Relaxed structures from a DFT study of In on B's site at the intrinsic stacking fault on (111) in BN (F-43m)

They can include metastable forms and reference structures, such as a clean host or a free molecule. Learned potentials proposed many of the starting structures, and made any amorphous part.

A guest at one site (B131InN132), relaxed in r2SCAN:
264
Lattice="7.6573 -4.4209 0 0 8.8419 0 0 0 22.9619" pbc="T T T"
N 6.381 -2.21 1.53
N 0.003 0.001 1.526
N 2.553 0 1.531
N 5.103 0.001 1.526
N 1.277 2.21 1.531
N 3.828 2.21 1.531
N 6.382 2.211 1.53
N -0.001 4.421 1.53
N 2.553 4.418 1.526
N 5.106 4.421 1.53
N 1.277 6.63 1.53
N 3.829 6.63 1.53
B 5.105 -2.948 2.049
B 1.277 -0.737 2.047
B 3.829 -0.737 2.047
B 6.376 -0.734 2.044
B 0.001 1.474 2.047
B 5.105 1.474 2.047
B 1.277 3.683 2.047
B 3.829 3.683 2.047
B 6.387 3.687 2.044
B 0 5.894 2.049
B 2.553 5.888 2.044
B 2.553 1.473 2.051
N 5.105 -2.948 3.611
N 1.278 -0.739 3.606
N 3.827 -0.739 3.606
N 6.37 -0.731 3.598
N 0 1.476 3.606
N 2.553 1.473 3.614
N 5.106 1.476 3.606
N 1.274 3.683 3.606
N 3.831 3.683 3.606
N 6.392 3.69 3.598
N 0 5.894 3.611
N 2.553 5.882 3.598
B 6.386 -3.68 4.126
B 5.099 -1.472 4.126
B 7.639 -1.463 4.109
B 1.276 0.737 4.131
B 3.829 0.737 4.131
B 6.377 0.741 4.126
B 2.553 2.947 4.131
B 5.123 2.958 4.109
B 1.275 5.151 4.126
B 3.83 5.151 4.126
B 2.553 7.347 4.109
B 0.006 7.37 4.126
N 7.619 -1.451 5.645
N 5.144 2.97 5.645
N 2.553 7.323 5.645
N 6.388 -3.674 5.692
N 5.093 -1.473 5.692
N 1.273 0.735 5.698
N 3.832 0.735 5.698
N 6.375 0.747 5.692
N 2.553 2.951 5.698
N 1.271 5.147 5.692
N 3.834 5.147 5.692
N 0.012 7.369 5.692
B 6.361 -2.2 6.208
B 2.553 -0.076 6.175
B 0.005 0.003 6.218
B 5.1 0.003 6.218
B 7.638 0.012 6.208
B 1.211 2.248 6.175
B 3.894 2.248 6.175
B 6.402 2.221 6.208
B 2.553 4.415 6.218
B 5.125 4.433 6.208
B 1.276 6.608 6.208
B 3.83 6.608 6.208
N 2.553 -0.323 7.671
N 0.997 2.372 7.671
N 4.109 2.372 7.671
N 6.323 -2.194 7.789
N 0.014 0.008 7.785
N 5.092 0.008 7.785
N 7.614 0.042 7.789
N 6.44 2.227 7.789
N 2.553 4.405 7.785
N 5.149 4.463 7.789
N 1.262 6.572 7.789
N 3.843 6.572 7.789
B 5.105 -2.948 8.312
B 7.582 -2.912 8.294
B 3.836 -0.82 8.294
B 6.357 -0.723 8.315
In 2.553 1.474 8.324
B 5.18 1.509 8.294
B 1.208 3.731 8.294
B 3.897 3.731 8.294
B 6.405 3.698 8.315
B 0 5.894 8.312
B 2.553 5.867 8.315
B 1.27 8.022 8.294
N 5.105 -2.948 9.889
N 1.284 -0.741 9.89
N 3.822 -0.741 9.89
N 6.374 -0.733 9.887
N 0.001 1.482 9.89
N 5.105 1.482 9.89
N 1.269 3.679 9.89
N 3.836 3.679 9.89
N 6.389 3.688 9.887
N 0 5.894 9.889
N 2.553 5.885 9.887
N 2.553 1.473 10.233
B 6.381 -3.681 10.417
B 5.102 -1.476 10.417
B 7.652 -1.471 10.42
B 6.381 0.74 10.417
B 5.11 2.95 10.42
B 1.274 5.156 10.417
B 3.832 5.156 10.417
B 0.003 7.366 10.417
B 2.553 7.362 10.42
B 1.262 0.728 10.505
B 3.844 0.728 10.505
B 2.553 2.964 10.505
N 2.553 -1.472 12.002
N 5.108 -1.477 11.998
N 6.385 0.736 11.998
N 0.002 2.946 12.002
N 5.104 2.946 12.002
N 7.655 2.944 11.998
N 1.275 5.161 11.998
N 3.83 5.161 11.998
N 6.378 5.157 11.998
N 1.248 0.72 12.056
N 3.858 0.72 12.057
N 2.553 2.98 12.057
B 5.105 -2.948 12.524
B 7.646 -2.95 12.547
B 3.837 -0.746 12.547
B 6.383 -0.738 12.526
B 5.117 1.471 12.547
B 1.272 3.695 12.547
B 3.833 3.695 12.547
B 6.379 3.683 12.526
B 0 5.894 12.524
B 2.553 5.897 12.526
B 1.269 8.096 12.547
B 2.553 1.473 12.564
N 5.105 -2.948 14.101
N 7.652 -2.945 14.113
N 3.829 -0.744 14.113
N 6.38 -0.736 14.102
N 2.553 1.473 14.119
N 5.111 1.476 14.113
N 1.271 3.687 14.113
N 3.834 3.687 14.113
N 6.383 3.685 14.102
N 0 5.894 14.101
N 2.553 5.892 14.102
N 1.276 8.098 14.113
B 5.106 -1.476 14.628
B 7.654 -1.472 14.631
B 1.273 0.735 14.634
B 3.832 0.735 14.634
B 6.383 0.737 14.628
B 5.109 2.949 14.631
B 2.553 2.951 14.634
B 1.275 5.159 14.628
B 3.83 5.159 14.628
B 6.379 5.158 14.628
B 0 7.366 14.628
B 2.553 7.363 14.631
N 5.106 -1.475 16.186
N 7.656 -1.473 16.188
N 1.275 0.736 16.188
N 3.83 0.736 16.188
N 6.383 0.736 16.186
N 2.553 2.949 16.188
N 5.106 2.948 16.188
N 7.656 2.946 16.186
N 1.276 5.159 16.186
N 3.829 5.159 16.186
N 6.38 5.157 16.186
N 2.553 7.366 16.188
B 3.829 -2.211 16.705
B 6.381 -2.211 16.705
B 2.553 -0.001 16.705
B 5.107 -0.001 16.705
B 1.276 2.211 16.705
B 3.83 2.211 16.705
B 6.382 2.21 16.705
B 0 4.421 16.705
B 2.553 4.422 16.705
B 5.105 4.421 16.705
B 7.656 4.42 16.705
B 1.276 6.631 16.705
N 3.829 -2.211 18.263
N 6.381 -2.211 18.263
N 0 -0.001 18.263
N 2.553 0 18.263
N 5.106 -0.001 18.263
N 1.276 2.21 18.263
N 3.829 2.21 18.263
N 6.381 2.21 18.263
N 0.001 4.421 18.263
N 2.553 4.421 18.263
N 5.105 4.421 18.263
N 1.276 6.631 18.263
B 5.105 -2.948 18.781
B 1.276 -0.737 18.781
B 3.829 -0.737 18.781
B 6.382 -0.737 18.781
B 0 1.473 18.781
B 2.553 1.473 18.781
B 5.105 1.473 18.781
B 1.276 3.684 18.781
B 3.829 3.684 18.781
B 6.381 3.684 18.781
B 0 5.894 18.781
B 2.553 5.895 18.781
N 5.105 -2.948 20.339
N 1.276 -0.737 20.339
N 3.829 -0.737 20.339
N 6.381 -0.737 20.339
N 0 1.473 20.339
N 2.553 1.473 20.338
N 5.105 1.473 20.339
N 1.277 3.684 20.339
N 3.829 3.684 20.339
N 6.381 3.684 20.339
N 0 5.894 20.339
N 2.553 5.894 20.339
B 6.381 -3.684 20.857
B 2.553 -1.474 20.857
B 5.105 -1.474 20.857
B 1.277 0.737 20.857
B 3.829 0.737 20.857
B 6.381 0.737 20.857
B 0 2.947 20.857
B 2.553 2.947 20.857
B 5.105 2.947 20.857
B 1.276 5.158 20.857
B 3.829 5.158 20.857
B 0 7.368 20.857
N 6.381 -3.684 22.415
N 2.553 -1.474 22.416
N 5.105 -1.474 22.415
N 1.277 0.737 22.414
N 3.828 0.737 22.414
N 6.381 0.737 22.415
N 0 2.947 22.416
N 2.553 2.946 22.414
N 5.105 2.947 22.416
N 1.276 5.157 22.415
N 3.829 5.157 22.415
N 0 7.368 22.415
B 3.829 -2.211 22.933
B 6.381 -2.211 22.933
B 0.001 0 22.932
B 2.553 0 22.933
B 5.104 0 22.932
B 1.277 2.21 22.933
B 3.829 2.21 22.933
B 6.382 2.21 22.933
B 0 4.421 22.933
B 2.553 4.419 22.932
B 5.105 4.421 22.933
B 1.276 6.631 22.933

A guest at one site (B131InN132), relaxed in r2SCAN:
264
Lattice="7.6573 -4.4209 0 0 8.8419 0 0 0 22.9619" pbc="T T T"
N 2.553 -0.321 1.419
N 0.999 2.37 1.419
N 4.107 2.37 1.419
N 6.323 -2.194 1.536
N 0.013 0.007 1.532
N 5.092 0.007 1.532
N 7.614 0.041 1.536
N 6.439 2.227 1.536
N 2.553 4.405 1.532
N 5.149 4.462 1.536
N 1.262 6.572 1.536
N 3.843 6.572 1.536
B 7.583 -2.913 2.04
B 3.836 -0.82 2.04
B 5.18 1.508 2.04
B 1.209 3.731 2.04
B 3.897 3.731 2.04
B 1.269 8.022 2.04
B 5.105 -2.948 2.06
B 6.358 -0.724 2.062
In 2.553 1.473 2.082
B 6.405 3.697 2.062
B 0 5.894 2.06
B 2.553 5.867 2.062
N 5.105 -2.948 3.639
N 1.283 -0.741 3.638
N 3.822 -0.741 3.638
N 6.374 -0.733 3.634
N 0.001 1.481 3.638
N 5.105 1.481 3.638
N 1.27 3.68 3.638
N 3.835 3.68 3.638
N 6.388 3.688 3.634
N 0 5.894 3.639
N 2.553 5.886 3.634
N 2.553 1.473 3.993
B 6.381 -3.683 4.161
B 5.104 -1.475 4.161
B 7.653 -1.471 4.161
B 6.381 0.738 4.161
B 5.11 2.95 4.161
B 1.275 5.157 4.161
B 3.83 5.157 4.161
B 0.002 7.367 4.161
B 2.553 7.362 4.161
B 1.26 0.727 4.251
B 3.845 0.727 4.251
B 2.553 2.965 4.251
N 5.108 -1.476 5.731
N 6.384 0.734 5.731
N -0.001 2.947 5.73
N 5.106 2.947 5.73
N 7.654 2.945 5.731
N 1.277 5.161 5.731
N 3.829 5.161 5.731
N 6.378 5.155 5.731
N 2.553 7.367 5.73
N 1.245 0.718 5.789
N 3.86 0.718 5.789
N 2.553 2.983 5.789
B 3.831 -2.21 6.25
B 6.381 -2.213 6.25
B 6.382 2.208 6.25
B 0.002 4.422 6.25
B 5.103 4.422 6.25
B 1.274 6.632 6.25
B 2.553 -0.01 6.277
B 5.12 -0.009 6.277
B 1.268 2.215 6.277
B 3.837 2.215 6.277
B 2.553 4.437 6.277
B 7.643 4.412 6.277
N 3.83 -2.209 7.815
N 6.382 -2.213 7.815
N 2.553 -0.004 7.828
N 5.115 -0.006 7.83
N 1.273 2.212 7.828
N 3.832 2.212 7.828
N 6.381 2.208 7.815
N 0.002 4.421 7.815
N 2.553 4.432 7.83
N 5.103 4.421 7.815
N 7.647 4.415 7.83
N 1.275 6.632 7.815
B 5.105 -2.948 8.333
B 7.654 -2.95 8.341
B 3.833 -0.74 8.341
B 6.386 -0.74 8.34
B 2.553 1.473 8.342
B 5.109 1.471 8.341
B 1.276 3.688 8.341
B 3.829 3.688 8.341
B 6.377 3.681 8.34
B 0 5.894 8.333
B 2.553 5.899 8.34
B 1.273 8.102 8.341
N 5.105 -2.948 9.894
N 7.656 -2.948 9.898
N 3.83 -0.738 9.898
N 6.385 -0.739 9.897
N 2.553 1.473 9.898
N 5.107 1.473 9.898
N 1.276 3.685 9.898
N 3.829 3.685 9.898
N 6.378 3.682 9.897
N 0 5.894 9.894
N 2.553 5.898 9.897
N 1.275 8.104 9.898
B 2.553 -1.474 10.421
B 5.106 -1.475 10.419
B 1.276 0.736 10.42
B 3.83 0.736 10.42
B 6.383 0.736 10.419
B 0.001 2.947 10.421
B 2.553 2.948 10.42
B 5.105 2.947 10.421
B 7.656 2.946 10.419
B 1.276 5.159 10.419
B 3.829 5.159 10.419
B 6.38 5.157 10.419
N 6.381 -3.685 11.989
N 2.553 -1.474 11.99
N 5.106 -1.474 11.989
N 1.276 0.736 11.989
N 3.829 0.736 11.989
N 6.382 0.736 11.989
N 0.001 2.947 11.99
N 2.553 2.947 11.989
N 5.105 2.947 11.99
N 1.276 5.158 11.989
N 3.829 5.158 11.989
N 0 7.367 11.989
B 5.105 -2.948 12.515
B 1.276 -0.737 12.516
B 3.829 -0.737 12.516
B 6.382 -0.737 12.516
B 0 1.473 12.516
B 2.553 1.473 12.515
B 5.105 1.473 12.516
B 1.277 3.684 12.516
B 3.829 3.684 12.516
B 6.381 3.683 12.516
B 0 5.894 12.515
B 2.553 5.895 12.516
N 5.105 -2.948 14.085
N 1.276 -0.737 14.085
N 3.829 -0.737 14.085
N 6.381 -0.737 14.085
N 0 1.473 14.085
N 2.553 1.473 14.084
N 5.105 1.473 14.085
N 1.277 3.684 14.085
N 3.829 3.684 14.085
N 6.381 3.684 14.085
N 0 5.894 14.085
N 2.553 5.894 14.085
B 6.381 -3.684 14.606
B 2.553 -1.474 14.606
B 5.105 -1.474 14.606
B 1.277 0.737 14.605
B 3.829 0.737 14.605
B 6.381 0.736 14.606
B 0 2.947 14.606
B 2.553 2.947 14.605
B 5.105 2.947 14.606
B 1.276 5.157 14.606
B 3.829 5.157 14.606
B 0 7.368 14.606
N 6.381 -3.684 16.162
N 2.553 -1.474 16.163
N 5.105 -1.474 16.162
N 1.277 0.737 16.162
N 3.828 0.737 16.162
N 6.381 0.737 16.162
N 0 2.947 16.163
N 2.553 2.946 16.162
N 5.105 2.947 16.163
N 1.276 5.157 16.162
N 3.829 5.157 16.162
N 0 7.368 16.162
B 3.829 -2.211 16.681
B 6.381 -2.211 16.681
B 0.001 0 16.68
B 2.553 0 16.681
B 5.104 0 16.68
B 1.277 2.21 16.681
B 3.829 2.21 16.681
B 6.382 2.21 16.681
B 0 4.421 16.681
B 2.553 4.419 16.68
B 5.105 4.421 16.681
B 1.276 6.631 16.681
N 6.381 -2.21 18.239
N 0.003 0.001 18.236
N 2.553 0 18.24
N 5.103 0.001 18.236
N 1.277 2.21 18.24
N 3.828 2.21 18.24
N 6.382 2.211 18.239
N -0.001 4.421 18.239
N 2.553 4.418 18.236
N 5.106 4.421 18.239
N 1.277 6.63 18.239
N 3.829 6.63 18.239
B 5.105 -2.948 18.759
B 1.277 -0.737 18.757
B 3.829 -0.737 18.757
B 6.376 -0.734 18.754
B 0.001 1.473 18.757
B 2.553 1.473 18.76
B 5.105 1.473 18.757
B 1.277 3.683 18.757
B 3.829 3.683 18.757
B 6.387 3.687 18.754
B 0 5.894 18.759
B 2.553 5.888 18.754
N 5.105 -2.948 20.32
N 1.278 -0.739 20.315
N 3.827 -0.739 20.315
N 6.37 -0.731 20.307
N 0 1.476 20.315
N 2.553 1.473 20.323
N 5.106 1.476 20.315
N 1.274 3.683 20.315
N 3.831 3.683 20.315
N 6.392 3.69 20.307
N 0 5.894 20.32
N 2.553 5.882 20.307
B 6.386 -3.68 20.836
B 5.099 -1.472 20.836
B 7.64 -1.464 20.819
B 1.276 0.736 20.84
B 3.829 0.736 20.84
B 6.377 0.741 20.836
B 2.553 2.947 20.84
B 5.123 2.957 20.819
B 1.275 5.151 20.836
B 3.83 5.151 20.836
B 2.553 7.347 20.819
B 0.006 7.37 20.836
N 6.388 -3.675 22.401
N 5.093 -1.474 22.401
N 7.619 -1.452 22.355
N 1.273 0.735 22.407
N 3.832 0.735 22.407
N 6.375 0.746 22.401
N 2.553 2.95 22.407
N 5.144 2.969 22.355
N 1.271 5.147 22.401
N 3.834 5.147 22.401
N 2.553 7.323 22.355
N 0.012 7.368 22.401
B 6.361 -2.2 22.917
B 2.553 -0.075 22.885
B 0.005 0.002 22.927
B 5.1 0.002 22.927
B 7.638 0.012 22.917
B 1.212 2.247 22.885
B 3.893 2.247 22.885
B 6.402 2.221 22.917
B 2.553 4.415 22.927
B 5.125 4.433 22.917
B 1.276 6.608 22.917
B 3.83 6.608 22.917

A guest at one site (B131InN132), relaxed in r2SCAN:
264
Lattice="7.6573 -4.4209 0 0 8.8419 0 0 0 22.9619" pbc="T T T"
In 0.001 0 -0.002
N 3.822 -2.206 1.55
N 6.375 -2.214 1.553
N 2.553 0.008 1.553
N 5.105 0 1.555
N 1.283 2.207 1.553
N 3.836 2.215 1.55
N 6.388 2.207 1.553
N 0.001 4.413 1.55
N 2.553 4.421 1.555
N 5.106 4.429 1.553
N 1.27 6.628 1.553
N 0.001 0 1.909
B 5.101 -2.945 2.077
B 3.829 -0.735 2.077
B 6.38 -0.738 2.077
B 2.558 1.476 2.077
B 5.107 1.473 2.077
B 1.278 3.683 2.077
B 3.829 3.686 2.077
B 0.001 5.889 2.077
B 2.552 5.894 2.077
B 1.293 -0.746 2.167
B 0.001 1.492 2.167
B 6.366 3.675 2.167
N 5.105 -2.947 3.646
N 3.832 -0.739 3.647
N 6.382 -0.733 3.647
N 2.554 1.474 3.646
N 5.102 1.472 3.647
N 1.277 3.688 3.647
N 3.826 3.682 3.647
N 0.001 5.894 3.646
N 2.556 5.893 3.647
N 1.308 -0.755 3.705
N 0.001 1.51 3.705
N 6.35 3.666 3.705
B 6.374 -3.679 4.193
B 2.568 -1.482 4.193
B 5.107 -1.472 4.166
B 1.285 0.742 4.193
B 3.83 0.735 4.166
B 6.379 0.738 4.166
B 2.551 2.949 4.166
B 5.091 2.939 4.193
B 0.001 2.964 4.193
B 1.279 5.159 4.166
B 3.829 5.155 4.166
B 0.001 7.359 4.193
N 6.378 -3.682 5.744
N 2.563 -1.48 5.745
N 5.107 -1.473 5.73
N 1.28 0.739 5.744
N 3.828 0.735 5.73
N 6.381 0.738 5.73
N 2.551 2.947 5.73
N 5.095 2.941 5.745
N 0.001 2.959 5.745
N 1.278 5.159 5.73
N 3.83 5.156 5.73
N 0.001 7.364 5.744
B 5.105 0 6.249
B 2.553 4.421 6.249
B 3.834 -2.213 6.256
B 6.381 -2.206 6.257
B 0.001 0 6.258
B 2.557 -0.002 6.257
B 1.277 2.215 6.257
B 3.825 2.208 6.256
B 6.378 2.208 6.257
B 0.001 4.426 6.256
B 5.101 4.419 6.257
B 1.28 6.629 6.257
N 3.832 -2.212 7.814
N 6.381 -2.209 7.814
N 0.001 0 7.814
N 2.554 -0.001 7.814
N 5.105 0 7.81
N 1.277 2.212 7.814
N 3.826 2.209 7.814
N 6.38 2.21 7.814
N 0.001 4.425 7.814
N 2.553 4.421 7.81
N 5.104 4.42 7.814
N 1.278 6.631 7.814
B 5.106 -2.948 8.333
B 1.278 -0.737 8.331
B 3.831 -0.738 8.331
B 6.382 -0.735 8.331
B 0.001 1.475 8.331
B 2.552 1.473 8.333
B 5.104 1.473 8.331
B 1.277 3.686 8.331
B 3.828 3.683 8.331
B 6.381 3.684 8.331
B 0.001 5.895 8.333
B 2.554 5.894 8.331
N 5.106 -2.948 9.889
N 1.277 -0.737 9.889
N 3.83 -0.737 9.889
N 6.382 -0.736 9.889
N 0.001 1.474 9.889
N 2.552 1.473 9.889
N 5.105 1.473 9.889
N 1.277 3.685 9.889
N 3.829 3.684 9.889
N 6.381 3.684 9.889
N 0.001 5.895 9.889
N 2.554 5.894 9.889
B 6.382 -3.684 10.412
B 2.553 -1.474 10.411
B 5.106 -1.474 10.412
B 1.277 0.737 10.412
B 3.829 0.737 10.412
B 6.381 0.737 10.412
B 0.001 2.948 10.411
B 2.553 2.947 10.412
B 5.105 2.947 10.411
B 1.277 5.158 10.412
B 3.829 5.158 10.412
B 0.001 7.368 10.412
N 6.382 -3.684 11.981
N 2.553 -1.474 11.981
N 5.105 -1.474 11.982
N 1.277 0.737 11.981
N 3.829 0.737 11.982
N 6.382 0.737 11.982
N 0.001 2.947 11.981
N 2.553 2.947 11.982
N 5.105 2.947 11.981
N 1.277 5.158 11.982
N 3.829 5.158 11.982
N 0.001 7.368 11.981
B 5.105 -2.947 12.508
B 1.277 -0.737 12.507
B 3.829 -0.737 12.507
B 6.382 -0.737 12.507
B 0.001 1.473 12.507
B 2.553 1.474 12.508
B 5.105 1.474 12.507
B 1.277 3.684 12.507
B 3.829 3.684 12.507
B 6.382 3.684 12.507
B 0.001 5.895 12.508
B 2.553 5.895 12.507
N 5.105 -2.947 14.077
N 1.276 -0.736 14.076
N 3.829 -0.737 14.076
N 6.382 -0.737 14.076
N 0.001 1.473 14.076
N 2.553 1.474 14.077
N 5.106 1.474 14.076
N 1.277 3.684 14.076
N 3.829 3.684 14.076
N 6.382 3.684 14.076
N 0.001 5.895 14.077
N 2.553 5.895 14.076
B 6.382 -3.684 14.598
B 2.552 -1.473 14.596
B 5.105 -1.473 14.598
B 1.276 0.737 14.598
B 3.829 0.737 14.598
B 6.381 0.737 14.598
B 0.001 2.946 14.596
B 2.553 2.948 14.598
B 5.106 2.948 14.596
B 1.277 5.158 14.598
B 3.829 5.158 14.598
B 0.001 7.369 14.598
N 6.382 -3.684 16.156
N 2.551 -1.472 16.151
N 5.105 -1.473 16.155
N 1.276 0.737 16.156
N 3.83 0.737 16.155
N 6.382 0.736 16.155
N 0.001 2.945 16.151
N 2.554 2.948 16.155
N 5.108 2.949 16.151
N 1.277 5.157 16.155
N 3.828 5.158 16.155
N 0.001 7.369 16.156
B 3.824 -2.207 16.67
B 6.382 -2.211 16.673
B 0.001 0 16.676
B 2.552 0 16.673
B 5.105 0 16.675
B 1.277 2.21 16.673
B 3.834 2.214 16.67
B 6.382 2.211 16.673
B 0.001 4.415 16.67
B 2.553 4.421 16.675
B 5.106 4.421 16.673
B 1.276 6.632 16.673
N 3.818 -2.204 18.223
N 6.379 -2.211 18.231
N 0.001 0 18.239
N 2.553 0.003 18.231
N 5.105 0 18.236
N 1.279 2.21 18.231
N 3.84 2.217 18.223
N 6.383 2.209 18.231
N 0.001 4.408 18.223
N 2.553 4.421 18.236
N 5.105 4.423 18.231
N 1.275 6.63 18.231
B 5.087 -2.937 18.735
B 2.571 1.484 18.735
B 0.001 5.874 18.735
B 1.277 -0.737 18.756
B 3.825 -0.732 18.752
B 6.38 -0.743 18.752
B 0.001 1.474 18.756
B 5.112 1.475 18.752
B 1.278 3.678 18.752
B 3.834 3.689 18.752
B 6.382 3.684 18.756
B 2.547 5.896 18.752
N 5.067 -2.925 20.271
N 1.28 -0.739 20.323
N 3.823 -0.727 20.317
N 6.376 -0.747 20.317
N 0.001 1.477 20.323
N 2.592 1.496 20.271
N 5.117 1.474 20.317
N 1.282 3.674 20.317
N 3.835 3.694 20.317
N 6.378 3.682 20.323
N 0.001 5.85 20.271
N 2.541 5.895 20.317
B 6.317 -3.647 20.801
B 2.548 -1.471 20.843
B 5.086 -1.462 20.833
B 3.849 0.748 20.833
B 6.381 0.714 20.833
B 1.341 0.774 20.801
B 0.001 2.942 20.843
B 2.572 2.959 20.833
B 5.11 2.95 20.843
B 1.277 5.135 20.833
B 3.809 5.169 20.833
B 0.001 7.294 20.801
N 6.104 -3.524 22.297
N 1.554 0.897 22.297
N 0.001 7.048 22.297
N 2.54 -1.466 22.41
N 5.062 -1.432 22.414
N 6.367 0.678 22.414
N 3.887 0.754 22.414
N 0.001 2.932 22.41
N 2.596 2.989 22.414
N 5.119 2.955 22.41
N 1.291 5.099 22.414
N 3.771 5.175 22.414
B 3.805 -2.197 22.939
B 6.314 -2.163 22.918
B 2.628 0.035 22.918
B 5.105 0 22.938
B 6.374 2.128 22.918
B 3.853 2.224 22.939
B 1.344 2.258 22.918
B 0.001 4.394 22.939
B 2.553 4.421 22.938
B 5.031 4.456 22.918
B 1.284 6.549 22.918
